Relaxed point defects in GeHf3O8 (I-42m)

Each is one defect in a periodic cell, named by the atoms that it adds and removes. Nearby atoms may have rearranged, and its site needn't be the most stable one. Unless it was free, the lattice is the bulk crystal's, which may come from another functional.

N in place of one O atom (Ge5Hf15NO39, charge +3), loosely relaxed in r2SCAN:
60
Lattice="7.4762 2.4921 -5.2207 -2.4921 7.4762 -5.2207 7.4762 2.4921 5.2207" pbc="T T T"
Hf 4.991 7.493 -7.859
Hf 7.521 9.884 -7.739
O 5.978 6.045 -6.876
O 4.011 8.969 -6.849
O 3.538 6.416 -6.162
O 1.456 8.618 -6.219
O 6.458 8.604 -6.159
O 6.605 3.901 -5.825
Hf 4.873 5.122 -5.276
Ge 2.446 7.502 -5.236
Ge 7.453 7.452 -5.21
Hf 9.892 9.855 -5.147
N 7.337 3.742 -4.508
O 3.681 3.557 -4.315
O 8.555 8.5 -4.251
O 1.446 6.395 -4.249
O 6.378 6.393 -4.24
O 3.471 8.58 -4.23
O 11.237 11.247 -4.213
O 6.259 3.841 -3.579
O 1.037 4.012 -3.572
O 4.041 5.965 -3.554
O 9.033 5.957 -3.594
O -1.042 6.079 -3.611
O 10.982 8.902 -3.551
O 5.95 8.974 -3.578
O 8.893 10.933 -3.573
Hf 4.966 2.362 -2.596
Hf 2.523 4.994 -2.637
Hf 5.025 7.462 -2.625
Hf 9.965 7.473 -2.583
Hf 7.421 9.949 -2.585
Hf 7.579 5.11 -2.5
O 8.467 3.466 -1.771
O 3.541 3.524 -1.702
O 11.573 6.486 -1.704
O 1.513 1.518 -1.617
O 1.603 6.492 -1.644
O 6.52 6.555 -1.629
O 8.496 8.493 -1.635
O 3.646 8.743 -1.564
O 1.083 3.935 -0.965
O 11.073 3.881 -1.006
O 8.948 6.059 -0.954
O 6.163 8.911 -0.951
O 6.126 3.973 -0.939
O 3.971 6.153 -0.926
Ge 4.709 9.56 -0.239
Hf 2.542 2.613 -0.118
Hf 7.479 2.536 0.002
Ge 5.04 5.04 0.003
Ge 10.035 4.96 0
Hf 7.532 7.501 0.036
O 3.994 3.849 0.88
O 8.874 3.931 0.907
O 6.115 6.098 0.969
O 3.239 1.445 1.538
O 6.497 3.471 1.808
Hf 4.83 2.453 2.423
Hf 7.495 5.04 2.616

N in place of one O atom (Ge5Hf15NO39, atomic moments summing to 0.7 μB), loosely relaxed in r2SCAN:
60
Lattice="7.4762 2.4921 -5.2207 -2.4921 7.4762 -5.2207 7.4762 2.4921 5.2207" pbc="T T T"
Hf 4.981 7.469 -7.84
Hf 7.453 9.989 -7.812
O 5.977 5.966 -6.895
O 4.005 8.99 -6.91
O 3.579 6.396 -6.17
O 1.425 8.566 -6.165
O 6.393 8.564 -6.157
Hf 4.99 4.985 -5.236
Ge 2.495 7.475 -5.231
Ge 7.473 7.472 -5.233
Hf 4.981 9.965 -5.224
Hf 9.956 9.951 -5.233
Ge 12.421 12.436 -5.236
N 8.625 3.494 -4.302
O 3.609 3.556 -4.305
O 1.434 6.378 -4.3
O 6.39 6.405 -4.288
O 3.596 8.538 -4.301
O 8.563 8.536 -4.289
O 11.355 11.338 -4.304
O 0.999 3.988 -3.56
O 6.053 3.974 -3.587
O 4.021 5.944 -3.553
O 5.969 8.986 -3.56
O 10.953 8.967 -3.557
O 8.979 10.945 -3.557
O -0.965 5.95 -3.541
O 8.97 5.938 -3.544
Hf 4.988 2.489 -2.635
Hf 2.489 4.994 -2.619
Hf 7.46 5.017 -2.55
Hf 4.974 7.484 -2.626
Hf 9.958 7.474 -2.619
Hf 7.471 9.968 -2.621
O 1.516 1.51 -1.692
O 3.489 3.482 -1.702
O 1.502 6.48 -1.674
O 6.475 6.505 -1.656
O 11.46 6.491 -1.679
O 3.457 8.446 -1.69
O 8.457 8.464 -1.671
O 8.457 3.501 -1.635
O 13.837 6.04 -0.97
O 6.044 8.867 -0.952
O 1.084 3.896 -0.937
O 6.056 3.912 -0.948
O 11.036 3.896 -0.943
O 3.899 6.067 -0.939
O 8.883 6.07 -0.928
Hf 2.515 2.513 -0.016
Ge 4.98 4.989 -0.003
Ge 9.97 4.983 0
Hf 7.478 7.486 0.008
O 3.901 3.907 0.931
O 8.888 3.903 0.935
O 6.069 6.062 0.931
O 3.505 1.489 1.658
O 6.487 3.477 1.651
Hf 4.985 2.497 2.607
Hf 7.484 4.981 2.595

N in place of one O atom (Ge5Hf15NO39, charge +2, atomic moments summing to 0.7 μB), loosely relaxed in r2SCAN:
60
Lattice="7.4762 2.4921 -5.2207 -2.4921 7.4762 -5.2207 7.4762 2.4921 5.2207" pbc="T T T"
Hf 5.006 7.507 -7.862
Hf 7.554 9.923 -7.727
O 5.993 6.023 -6.901
O 4.029 9.001 -6.884
O 3.565 6.433 -6.174
O 1.46 8.628 -6.185
O 6.453 8.579 -6.151
Hf 4.92 5.049 -5.337
Ge 7.473 7.448 -5.205
Ge 2.476 7.503 -5.226
Hf 9.942 9.896 -5.178
O 3.693 3.523 -4.309
O 1.455 6.405 -4.251
O 6.383 6.376 -4.281
O 8.574 8.508 -4.264
O 11.255 11.3 -4.267
O 3.528 8.566 -4.249
N 7.546 3.631 -4.145
O 6.267 3.872 -3.623
O 1.018 4.014 -3.554
O 4.056 5.907 -3.582
O 9.024 5.969 -3.578
O -0.999 6.081 -3.564
O 10.993 8.945 -3.569
O 5.958 8.978 -3.555
O 8.928 10.887 -3.523
Hf 4.993 7.437 -2.653
Hf 4.961 2.36 -2.62
Hf 2.521 4.987 -2.629
Hf 9.913 7.545 -2.628
Hf 7.389 9.976 -2.55
Hf 7.602 5.094 -2.439
O 3.53 3.491 -1.711
O 1.601 6.496 -1.651
O 11.392 6.516 -1.735
O 8.53 3.487 -1.645
O 6.507 6.585 -1.644
O 8.465 8.514 -1.621
O 3.611 8.591 -1.609
O 1.444 1.512 -1.534
O 13.688 6.084 -1.066
O 1.122 3.947 -0.951
O 6.147 3.991 -0.977
O 3.949 6.091 -0.957
O 11.091 3.892 -0.949
O 8.884 6.054 -0.907
O 6.12 8.971 -0.903
Ge 4.661 9.758 -0.282
Hf 2.578 2.628 -0.065
Hf 7.493 2.515 -0.003
Ge 5.054 5.033 -0.021
Ge 10.013 4.969 0.006
Hf 7.488 7.54 0.044
O 4.009 3.871 0.873
O 6.093 6.125 0.948
O 8.916 3.926 0.983
O 3.306 1.488 1.609
O 6.506 3.496 1.639
Hf 4.931 2.541 2.535
Hf 7.483 5.004 2.598
